Relaxed structures from a DFT study of these cases:
- an O vacancy with 2 N in place of 2 O beside it near the interface of amorphous HfO2 on amorphous InGaZn4O7
- an O vacancy near the interface of amorphous HfO2 on amorphous InGaZn4O7

They can include metastable forms and reference structures, such as a clean host or a free molecule. Learned potentials proposed many of the starting structures, and made any amorphous part.

A periodic cell (Ga11Hf40In11N2O154Zn44), relaxed in r2SCAN:
262
Lattice="11 0 0 0 11 0 0 0 26.5684" pbc="T T T"
O 4.325 8.568 0.158
O 10.925 7.076 0.487
O 2.933 6.434 0.637
O 9.69 9.436 0.812
In 1.395 2.461 0.852
O 6.689 8.894 0.939
Zn 7.303 7.047 1.043
Zn 0.128 10.724 1.019
O 6.14 5.479 1.301
Zn 5.878 1.725 1.406
O 1.261 4.437 1.446
Zn 2.801 8.294 1.45
O 1.802 9.886 1.518
O 5.127 10.924 1.5
In 7.95 10.411 1.556
O 10.809 1.491 2.02
Zn 4.387 5.963 1.969
Zn 3.279 0.002 2.108
Zn 10.136 7.865 2.126
O 7.749 1.342 2.276
O 2.56 1.779 2.47
Zn 5.47 9.082 2.544
O 5.335 3.125 2.59
O 8.848 4.011 2.62
Zn 6.857 4.247 2.674
O 8.402 7.167 2.725
Ga 9.244 2.247 2.777
O 4.156 7.735 2.893
Zn 1.44 5.107 3.196
O 3.419 5.336 3.609
O 0.095 6.467 3.599
O 7.026 9.878 3.577
Zn 0.928 1.726 3.734
In 3.684 3.111 3.754
O 10.204 9.121 3.886
O 3.988 10.529 3.945
In 9.003 5.602 4.031
Zn 5.782 0.206 4.37
O 1.651 3.441 4.389
Zn 8.195 8.607 4.447
O 9.885 1.749 4.519
O 7.056 4.691 4.6
Ga 3.508 6.97 4.618
Ga 0.36 7.911 4.731
O 2.148 8.338 4.673
Zn 10.097 10.829 4.838
O 4.943 1.997 5.13
Ga 2.745 10.03 5.147
O 1.254 0.269 5.189
Zn 6.314 3.255 5.624
O 8.143 7.049 5.607
O 4.953 7.324 5.694
O 9.997 4.845 5.763
Zn 1.018 4.577 5.867
Zn 6.404 6.065 5.875
Zn 9.518 2.956 6.103
O 2.353 5.958 6.229
O 8.956 10.155 6.249
O 6.096 10.757 6.321
O 10.96 7.781 6.504
Zn 5.41 8.925 6.676
Zn 4.598 1.03 6.806
Ga 1.101 1.303 6.765
O 7.801 2.24 6.828
O 3.536 9.839 6.819
O 0.39 2.97 6.924
Ga 7.747 0.305 7.018
O 5.536 4.566 7.013
In 9.4 6.402 7.196
Zn 3.772 5.254 7.435
O 2.759 1.215 7.588
Zn 10.397 9.384 7.579
Zn 1.578 7.163 7.748
O 10.892 0.334 7.773
O 6.358 8.114 8.247
O 7.965 5.181 8.255
O 5.274 1.936 8.47
In 6.788 3.416 8.543
Ga 2.666 10.397 8.454
O 0.027 5.828 8.575
O 1.377 8.988 8.576
Zn 0.643 3.979 8.662
O 2.626 4.149 8.758
O 3.368 6.846 8.815
O 9.415 8 8.83
O 7.575 10.947 8.819
Zn 3.382 2.407 9.113
Zn 4.586 8.273 9.29
Ga 0.068 0.923 9.533
In 6.688 6.287 9.478
Zn 5.865 0.451 9.557
O 4.202 10.157 9.565
In 7.835 9.088 9.677
O 1.794 0.292 9.909
O 10.914 2.668 9.852
O 5.247 4.825 10.012
Ga 10.125 6.468 10.134
In 3.199 5.456 10.394
O 10.134 10.666 10.504
In 0.761 9.335 10.601
O 7.342 3.1 10.655
O 5.892 7.815 10.714
O 8.319 6.356 10.869
O 3.811 2.147 10.982
O 0.318 7.427 11.169
O 10.372 4.941 11.343
Zn 5.368 3.456 11.38
O 5.938 0.342 11.481
In 3.791 0.007 11.606
Zn 0.335 3.322 11.61
Zn 8.537 4.348 11.594
O 8.09 9.25 11.731
O 2.094 4.478 11.889
O 3.736 6.56 12.185
O 2.005 9.931 12.181
Zn 9.318 10.938 12.204
Zn 7.003 1.792 12.333
Ga 5.294 7.502 12.402
Zn 2.676 2.548 12.473
Zn 8.289 7.48 12.528
Zn 0.265 6.024 12.758
Zn 2.766 8.296 12.808
Zn 6.586 10.08 12.777
O 4.616 9.19 12.879
O 0.793 2.043 12.978
N 5.771 3.168 13.259
N 8.29 0.903 13.545
O 6.519 6.761 13.539
O 3.696 0.774 13.61
O 8.575 4.18 13.6
Zn 2.794 5.295 13.578
O 9.696 6.973 13.719
O 10.372 10.019 13.651
O 1.624 7.202 13.801
Zn 1.197 10.993 13.76
Zn 6.683 4.755 13.948
O 2.891 3.252 14.316
Zn 0.084 8.362 14.317
O 0.181 4.761 14.448
O 7.121 9.271 14.411
Ga 8.455 2.529 14.517
Hf 4.65 2.332 14.742
Zn 4.052 10.125 14.828
Hf 0.865 2.887 14.959
O 2.019 9.555 15.119
Hf 8.835 10.099 15.091
O 3.095 5.741 15.39
Hf 9.637 5.753 15.363
O 1.084 0.952 15.494
O 7.516 5.579 15.641
Hf 6.669 7.589 15.615
O 4.387 8.3 15.645
O 9.925 2.692 15.716
O 5.103 0.632 15.89
Hf 2.365 7.562 15.898
O 0.332 7.16 16.041
O 8.663 7.914 15.998
O 7.391 2.919 16.094
O 4.885 3.802 16.141
O 10.44 9.628 16.307
O 8.076 0.348 16.389
O 1.657 3.485 16.759
O 5.602 6.527 17.006
Hf 1.241 10.536 16.983
Hf 3.289 4.702 17.108
O 6.362 9.078 17.081
Hf 6.497 4.657 17.304
Hf 6.218 0.04 17.427
Hf 8.828 2.133 17.433
O 9.674 5.851 17.451
O 2.553 8.982 17.538
Hf 10.155 7.924 17.584
O 3.023 6.582 17.781
Hf 4.545 8.172 17.87
O 10.462 0.907 18.044
O 2.175 0.943 18.05
Hf 0.977 2.43 18.481
O 10.143 3.381 18.486
O 4.829 4.428 18.518
O 7.623 3.434 18.597
O 4.793 10.13 18.612
O 8.648 8.775 18.717
O 0.138 9.534 18.664
O 7.727 0.727 18.771
O 7.438 6.034 18.867
O 2.296 4.037 19.144
O 5.279 1.706 19.211
O 0.497 7.082 19.256
Hf 9.069 4.953 19.352
Hf 9.466 10.623 19.519
O 5.469 7.669 19.696
Hf 4.204 3.329 20.064
Hf 7.569 7.75 20.113
Hf 1.66 5.716 20.243
Hf 4.388 0.061 20.31
Hf 1.132 8.841 20.291
O 2.444 10.382 20.4
O 0.819 2.076 20.477
Hf 7.2 2.067 20.466
O 9.11 1.293 20.709
O 10.834 4.797 20.698
O 2.667 7.551 20.754
O 8.928 6.522 20.891
O 8.481 3.78 20.973
O 10.947 10.42 21.049
O 3.412 1.685 21.129
O 5.848 3.514 21.123
O 8.509 9.524 21.074
O 6.228 0.398 21.23
O 3.545 5.08 21.175
Hf 10.222 2.808 21.517
Hf 4.649 7.408 21.56
Hf 1.665 0.708 21.807
O 4.587 9.517 21.762
O 0.004 8.009 21.972
O 6.667 8.118 22.073
O 1.337 5.888 22.336
O 5.789 5.931 22.543
Hf 10.088 5.985 22.517
O 7.453 2.25 22.718
Hf 9.792 9.757 22.704
O 10.902 1.273 22.84
Hf 6.315 10.106 22.762
O 1.755 9.735 22.934
O 1.778 3.289 22.952
Hf 6.592 4.075 22.972
Hf 3.014 4.717 23.132
O 10.298 3.967 23.198
O 3.58 7.208 23.315
Hf 1.573 7.723 23.361
O 8.228 5.439 23.465
O 8.178 10.711 23.513
O 8.922 8.037 23.573
O 4.646 3.511 23.665
O 2.348 1.011 23.773
Hf 7.048 7.093 23.968
O 5.617 0.495 24.193
Hf 0.558 2.467 24.449
O 10.997 6.699 24.44
O 5.896 8.801 24.495
Hf 7.735 1.414 24.619
O 10.759 9.623 24.605
Hf 4.022 1.9 24.859
Zn 9.147 4.058 24.909
O 2.49 5.633 24.869
Hf 1.817 10.408 24.946
O 9.54 1.997 24.984
O 7.234 3.52 24.984
O 5.596 6.056 25.185
O 2.156 8.395 25.207
Hf 3.916 7.133 25.439
O 2.383 2.881 25.62
Hf 9.86 8.057 25.564
O 10.961 4.05 25.743
O 3.607 0.017 25.774
O 8.126 7.107 25.823
O 0.785 0.836 26.022
Hf 5.476 10.125 26.091
Zn 5.921 4.363 26.221
O 7.234 0.28 26.269
O 5.144 2.548 26.349
Hf 1.093 5.602 26.373

A periodic cell (Ga11Hf40In11N2O154Zn44), relaxed in r2SCAN:
262
Lattice="11 0 0 0 11 0 0 0 26.5684" pbc="T T T"
O 4.401 8.613 0.136
O 10.95 7.117 0.558
O 2.961 6.469 0.658
In 1.465 2.522 0.847
O 6.777 8.966 0.911
O 9.717 9.496 0.874
Zn 7.344 7.106 1.111
Zn 0.151 10.788 1.053
O 6.178 5.552 1.311
Zn 5.898 1.794 1.435
Zn 2.868 8.362 1.449
O 1.877 9.969 1.418
O 1.292 4.483 1.478
O 5.178 10.976 1.521
In 7.987 10.509 1.587
O 10.85 1.573 2.019
Zn 4.427 6.003 1.974
Zn 3.329 0.059 2.134
Zn 10.155 7.921 2.18
O 7.79 1.441 2.308
O 2.62 1.852 2.469
Zn 5.539 9.132 2.5
O 5.376 3.261 2.552
O 8.893 4.121 2.675
Zn 6.917 4.362 2.694
Ga 9.291 2.357 2.776
O 8.415 7.253 2.784
O 4.238 7.796 2.873
Zn 1.462 5.174 3.226
O 3.445 5.416 3.609
O 0.099 6.499 3.644
O 7.046 9.949 3.576
Zn 0.978 1.83 3.71
In 3.727 3.212 3.73
O 10.249 9.17 3.908
O 3.982 10.575 3.992
In 9.031 5.707 4.124
Zn 5.786 0.225 4.371
O 1.71 3.517 4.435
O 9.947 1.866 4.512
Zn 8.2 8.688 4.47
O 7.079 4.877 4.617
Ga 3.614 7.042 4.603
O 2.179 8.345 4.55
Zn 10.122 10.931 4.731
Ga 0.392 7.946 4.758
O 5.032 2.054 4.998
O 1.256 0.287 5.07
Ga 2.728 10.023 5.147
Zn 6.367 3.353 5.474
O 8.261 7.189 5.675
O 5.043 7.383 5.711
Zn 1.036 4.677 5.914
O 10.037 4.954 5.862
Zn 9.547 3.06 6.103
Zn 6.514 6.136 6.097
O 8.873 10.369 6.111
O 2.374 6.082 6.246
O 6.002 10.843 6.38
Ga 1.158 1.341 6.623
O 0.072 7.907 6.559
Zn 4.642 1.297 6.72
O 7.759 2.414 6.716
Zn 5.356 8.983 6.748
Ga 7.684 0.504 6.943
O 0.442 2.987 6.911
O 5.338 4.503 6.853
O 3.29 9.487 6.856
In 9.45 6.554 7.333
O 2.829 1.119 7.369
Zn 10.205 9.537 7.361
Zn 3.699 5.287 7.473
Zn 1.975 7.624 7.534
O 0.067 0.287 7.671
O 7.606 5.528 7.973
O 5.192 2.025 8.442
In 6.543 3.654 8.418
O 6.345 8.351 8.36
Ga 2.636 10.432 8.435
Zn 0.623 3.868 8.712
O 10.675 5.558 8.745
O 7.686 0.298 8.765
O 2.584 4.136 8.845
O 3.464 6.876 8.841
O 9.408 8.363 8.751
O 1.434 9.052 8.786
Zn 3.264 2.33 9.164
Ga 0.196 0.885 9.422
Zn 4.619 8.323 9.448
Zn 5.693 0.516 9.491
O 4.171 10.214 9.55
In 6.728 6.44 9.627
In 7.739 9.358 9.742
O 2.006 0.715 9.789
O 10.707 2.571 9.805
O 5.308 4.881 10.003
In 10.978 8.909 10.306
O 7.303 3.146 10.387
In 3.261 5.46 10.432
O 10.116 10.793 10.37
Ga 10.269 5.87 10.489
Zn 8.105 1.371 10.605
O 8.419 6.094 10.898
O 5.991 7.939 10.872
O 3.994 2.077 10.974
O 6.732 10.956 11.028
O 0.504 7.089 11.11
Zn 5.508 3.356 11.404
O 8.818 8.903 11.534
In 3.356 10.964 11.484
Zn 8.379 4.223 11.656
O 10.404 4.499 11.727
Zn 10.667 2.521 11.755
O 1.607 9.758 11.903
O 2.28 4.534 12.078
O 3.655 6.783 12.117
Zn 2.052 7.921 12.216
Zn 9.431 10.631 12.275
N 8.976 1.522 12.384
Zn 2.665 2.607 12.361
Zn 8.292 7.354 12.542
Ga 5.109 7.803 12.581
O 4.63 9.6 12.574
Zn 6.477 10.274 12.717
O 0.972 1.781 12.998
Zn 0.625 5.345 13.062
N 5.205 3.765 13.274
O 3.835 0.928 13.39
O 6.543 6.974 13.423
O 8.239 4.15 13.618
Zn 3.566 5.016 13.598
Zn 1.092 10.792 13.669
O 1.392 7.045 13.805
O 9.496 6.701 13.923
O 10.234 9.908 13.913
Ga 8.806 2.444 13.953
Zn 6.446 5.006 13.981
Zn 10.786 8.062 14.35
O 7.144 9.558 14.288
O 2.752 3.15 14.437
O 10.877 4.3 14.62
Zn 4.108 10.248 14.551
Hf 4.53 2.376 14.711
O 4.539 8.125 14.736
O 2.243 9.613 14.816
Hf 0.91 2.59 15.057
O 9.769 1.824 15.366
Hf 9.25 5.295 15.364
O 3.105 5.683 15.446
Hf 2.602 7.647 15.432
Hf 8.789 10.205 15.384
Hf 6.481 7.796 15.526
O 1.163 0.722 15.559
O 7.219 5.861 15.623
O 4.867 0.67 15.919
O 8.489 8.323 16.115
O 4.976 3.727 16.194
O 0.677 7.925 16.2
O 7.626 0.606 16.302
O 8.177 3.757 16.27
O 10.278 9.988 16.662
O 1.729 3.277 16.816
Hf 1.369 10.231 16.883
O 5.394 6.624 17.028
O 5.949 9.145 16.986
Hf 3.31 4.612 17.177
O 9.805 6.018 17.165
O 2.94 8.787 17.179
Hf 8.747 2.088 17.323
Hf 6.579 4.741 17.418
Hf 10.149 8.006 17.523
Hf 5.903 0.111 17.568
O 1.979 0.678 18.097
O 10.233 3.506 18.165
Hf 4.498 7.97 18.191
O 10.236 1.021 18.296
O 2.952 6.268 18.317
O 7.263 2.973 18.401
Hf 0.925 2.28 18.541
O 4.872 4.372 18.57
O 0.356 9.386 18.688
O 7.622 0.44 18.808
O 7.67 5.864 18.774
O 8.747 8.699 18.904
O 4.771 9.952 18.897
O 5.13 1.536 19.181
O 2.328 3.824 19.192
Hf 9.553 5.126 19.22
O 0.259 6.84 19.304
Hf 9.409 10.612 19.558
O 5.628 7.469 19.84
Hf 4.207 3.259 20.099
Hf 1.838 5.689 20.09
Hf 7.218 2.034 20.324
Hf 7.665 7.704 20.289
Hf 1.096 8.799 20.423
Hf 4.378 0 20.513
O 0.661 2.011 20.548
O 8.635 3.688 20.467
O 2.754 7.573 20.64
O 2.419 10.326 20.574
O 8.998 1.151 20.809
O 10.954 4.685 20.755
O 8.991 6.436 20.955
O 5.9 3.428 21.134
O 10.895 10.37 21.07
O 3.359 1.676 21.185
O 3.556 4.996 21.205
O 8.364 9.542 21.264
O 6.207 0.503 21.358
Hf 10.034 2.751 21.581
Hf 4.695 7.399 21.682
Hf 1.61 0.729 21.867
O 4.719 9.47 21.865
O 10.965 7.995 22.076
O 6.72 8.007 22.16
O 1.406 5.943 22.328
Hf 10.217 5.903 22.49
O 5.758 5.898 22.631
O 7.836 2.518 22.684
Hf 6.594 10.057 22.705
Hf 9.894 9.876 22.858
O 10.844 1.153 22.956
O 1.731 3.232 22.951
Hf 6.557 4.082 22.991
O 1.655 9.72 23.018
Hf 2.943 4.666 23.149
O 10.303 3.943 23.22
O 3.581 7.309 23.376
O 8.28 5.49 23.45
Hf 1.546 7.709 23.48
O 4.629 3.496 23.641
O 8.288 10.889 23.556
O 2.369 0.99 23.806
O 8.848 8.268 23.78
Hf 7.114 7.089 24.093
O 5.732 0.596 24.203
Hf 0.54 2.462 24.501
O 10.958 6.719 24.488
O 6.058 8.895 24.498
Hf 7.758 1.51 24.656
O 10.786 9.68 24.746
Hf 4.071 1.889 24.853
Zn 9.148 4.143 24.919
O 2.456 5.685 24.855
O 7.197 3.584 24.986
Hf 1.853 10.425 25.034
O 9.548 2.092 25.116
O 5.606 6.109 25.245
O 2.143 8.403 25.305
Hf 3.92 7.156 25.479
O 2.406 2.918 25.588
Hf 9.852 8.103 25.65
O 3.682 0.029 25.769
O 10.992 4.104 25.752
O 8.188 7.011 25.911
O 0.82 0.886 26.057
Hf 5.569 10.178 26.062
O 7.291 0.377 26.309
Zn 5.916 4.4 26.274
O 5.13 2.593 26.37
Hf 1.097 5.65 26.411

A periodic cell (Ga11Hf40In11N2O154Zn44), relaxed in r2SCAN:
262
Lattice="11 0 0 0 11 0 0 0 26.5684" pbc="T T T"
O 4.418 8.628 0.082
O 2.971 6.473 0.628
O 10.958 7.137 0.575
In 1.453 2.569 0.835
O 6.781 8.977 0.892
O 9.706 9.509 0.902
Zn 0.111 10.829 1.028
Zn 7.328 7.113 1.107
O 1.882 10.005 1.24
O 6.165 5.555 1.318
Zn 5.878 1.816 1.449
Zn 2.86 8.384 1.359
O 1.304 4.522 1.473
O 5.185 10.99 1.502
In 7.97 10.523 1.596
Zn 4.392 5.965 1.944
O 10.819 1.601 2.006
Zn 3.316 0.079 2.054
Zn 10.122 7.914 2.194
O 7.752 1.453 2.315
O 2.593 1.854 2.449
Zn 5.529 9.154 2.459
O 5.322 3.277 2.568
O 8.848 4.123 2.686
Zn 6.874 4.362 2.712
Ga 9.257 2.363 2.781
O 8.378 7.252 2.794
O 4.23 7.807 2.791
Zn 1.425 5.172 3.243
O 3.408 5.435 3.615
O 7.013 9.948 3.578
Zn 0.946 1.818 3.686
In 3.68 3.207 3.748
O 0.044 6.462 3.664
O 10.238 9.139 3.914
O 3.931 10.542 3.918
In 8.971 5.7 4.138
Zn 5.719 0.204 4.367
O 1.664 3.502 4.432
O 9.902 1.84 4.509
Ga 3.655 7.101 4.487
O 2.152 8.299 4.521
Zn 8.155 8.679 4.489
O 7.017 4.852 4.64
Zn 10.087 10.905 4.71
Ga 0.366 7.901 4.772
O 1.217 0.265 5.024
O 4.969 2.026 5.011
Ga 2.687 10.004 5.093
Zn 6.311 3.323 5.489
O 8.197 7.164 5.686
O 5.007 7.358 5.683
Zn 0.933 4.619 5.931
O 9.944 4.902 5.87
Zn 9.468 3.012 6.108
Zn 6.454 6.097 6.131
O 8.816 10.329 6.072
O 2.222 5.968 6.391
O 5.938 10.817 6.37
Ga 1.11 1.306 6.589
O 0.001 7.862 6.558
O 7.684 2.366 6.725
Zn 5.304 8.952 6.745
Zn 4.597 1.281 6.751
O 3.266 9.48 6.784
Ga 7.628 0.454 6.92
O 0.363 2.928 6.918
O 5.268 4.437 6.889
O 2.773 1.091 7.333
In 9.379 6.499 7.341
Zn 10.117 9.484 7.335
Zn 3.618 5.197 7.501
O 0.046 0.205 7.628
Zn 1.833 7.474 7.615
O 7.537 5.466 7.992
O 6.301 8.275 8.333
Ga 2.575 10.367 8.333
O 5.107 1.953 8.529
In 6.465 3.592 8.46
O 7.646 0.223 8.732
Zn 0.597 3.819 8.714
O 10.635 5.506 8.735
O 9.349 8.303 8.73
O 1.408 8.98 8.789
O 3.424 6.803 8.871
O 2.55 4.044 8.953
Zn 3.222 2.244 9.255
Ga 0.128 0.826 9.373
Zn 4.586 8.256 9.412
O 4.125 10.149 9.448
Zn 5.7 0.397 9.477
O 1.952 0.649 9.722
In 6.677 6.374 9.662
O 10.674 2.511 9.792
In 7.694 9.273 9.767
O 5.266 4.805 10.042
In 10.907 8.841 10.296
O 10.054 10.748 10.33
O 7.237 3.055 10.426
In 3.238 5.435 10.479
Ga 10.239 5.796 10.487
Zn 8.076 1.279 10.595
O 8.386 6.02 10.903
O 5.965 7.931 10.857
O 6.753 10.817 11.006
O 0.504 7.006 11.076
O 3.896 1.89 11.164
In 3.221 10.817 11.317
Zn 5.488 3.297 11.498
O 8.912 8.796 11.499
Zn 10.621 2.439 11.744
Zn 8.351 4.148 11.662
O 10.38 4.427 11.725
O 1.498 9.701 11.872
O 3.669 6.808 12.13
O 2.242 4.569 12.16
Zn 2.023 7.877 12.172
Zn 9.371 10.546 12.27
N 8.949 1.447 12.377
Zn 2.579 2.666 12.357
Zn 8.296 7.319 12.546
O 4.483 9.672 12.525
Ga 5.103 7.903 12.589
Zn 6.342 10.582 12.84
O 0.958 1.692 12.964
Zn 0.549 5.377 13.072
N 5.147 3.908 13.291
O 6.55 7.026 13.404
O 8.221 4.085 13.628
Zn 3.607 5.132 13.581
O 5.295 0.903 13.704
Zn 1.043 10.741 13.673
O 1.381 7.091 13.806
Ga 8.768 2.368 13.945
O 9.55 6.625 13.88
O 10.22 9.899 13.935
Zn 6.467 5.068 13.975
O 7.209 9.553 14.255
O 2.868 2.709 14.355
Zn 10.74 8.053 14.371
O 10.921 4.239 14.613
Zn 4.252 10.348 14.641
O 4.582 8.18 14.682
Hf 4.737 2.424 14.815
O 2.365 9.731 14.778
Hf 0.973 2.544 15.048
O 9.723 1.78 15.372
Hf 9.281 5.238 15.354
O 3.092 5.712 15.432
Hf 2.638 7.718 15.369
Hf 8.785 10.254 15.406
Hf 6.544 7.843 15.492
O 1.051 0.691 15.589
O 7.28 5.901 15.605
O 8.518 8.343 16.115
O 4.653 0.798 16.226
O 5.085 3.857 16.214
O 0.709 8.037 16.17
O 7.565 0.642 16.315
O 8.181 3.767 16.294
O 10.243 10.018 16.739
O 1.825 3.285 16.76
O 5.935 9.189 16.947
Hf 1.377 10.238 16.906
O 5.43 6.655 17.012
O 9.847 6.034 17.103
O 2.978 8.798 17.138
Hf 3.359 4.679 17.199
Hf 8.744 2.09 17.351
Hf 6.627 4.796 17.427
Hf 10.173 8.014 17.523
Hf 5.889 0.15 17.613
O 1.982 0.681 18.117
O 10.279 3.537 18.137
Hf 4.539 8.007 18.165
O 10.26 1.064 18.323
O 2.984 6.312 18.34
O 7.302 3.038 18.441
Hf 0.963 2.31 18.523
O 4.913 4.418 18.589
O 0.436 9.347 18.696
O 7.671 0.512 18.823
O 7.742 5.948 18.778
O 8.792 8.725 18.914
O 4.807 9.958 18.945
O 5.173 1.566 19.228
O 2.364 3.859 19.161
Hf 9.618 5.154 19.207
O 0.234 6.77 19.245
Hf 9.429 10.648 19.57
O 5.644 7.474 19.832
Hf 4.242 3.287 20.102
Hf 1.85 5.711 20.094
Hf 7.699 7.694 20.264
Hf 7.263 2.083 20.362
O 0.712 2.036 20.531
O 8.689 3.723 20.483
Hf 1.15 8.868 20.463
Hf 4.429 0.034 20.553
O 2.466 10.371 20.629
O 2.751 7.586 20.682
O 9.04 1.186 20.835
O 0 4.693 20.758
O 9.027 6.451 20.97
O 5.926 3.479 21.142
O 10.925 10.411 21.072
O 3.408 1.715 21.219
O 3.552 4.989 21.222
O 8.398 9.571 21.274
O 6.259 0.526 21.378
Hf 10.098 2.784 21.571
Hf 4.729 7.421 21.682
Hf 1.648 0.791 21.899
O 4.775 9.486 21.874
O 6.767 8.002 22.139
O 10.999 8.01 22.071
O 1.418 5.941 22.344
Hf 10.23 5.925 22.505
O 5.768 5.924 22.642
O 7.824 2.54 22.688
Hf 6.678 10.047 22.676
O 1.713 3.178 22.903
Hf 9.955 9.906 22.876
O 10.86 1.169 22.963
Hf 6.558 4.107 23.011
Hf 2.915 4.625 23.143
O 1.62 9.741 23.051
O 10.32 3.965 23.228
O 3.615 7.378 23.382
O 8.296 5.502 23.465
Hf 1.577 7.716 23.479
O 4.629 3.51 23.643
O 8.331 10.908 23.564
O 2.388 0.985 23.844
O 8.888 8.282 23.779
Hf 7.146 7.111 24.093
O 5.749 0.63 24.221
Hf 0.533 2.471 24.511
O 10.977 6.739 24.501
O 6.121 8.925 24.476
Hf 7.766 1.523 24.648
O 2.467 5.703 24.822
O 10.781 9.731 24.801
Hf 4.085 1.901 24.862
Zn 9.153 4.159 24.925
O 7.203 3.595 24.999
O 9.554 2.116 25.123
Hf 1.863 10.43 25.096
O 5.64 6.123 25.245
O 2.134 8.393 25.318
Hf 3.946 7.152 25.452
O 2.409 2.963 25.561
Hf 9.866 8.128 25.664
O 3.705 0.054 25.786
O -0.001 4.125 25.761
O 8.203 7.034 25.919
Hf 5.598 10.201 26.032
O 0.822 0.936 26.063
O 7.315 0.389 26.306
Zn 5.928 4.411 26.278
O 5.12 2.621 26.39
Hf 1.104 5.684 26.392
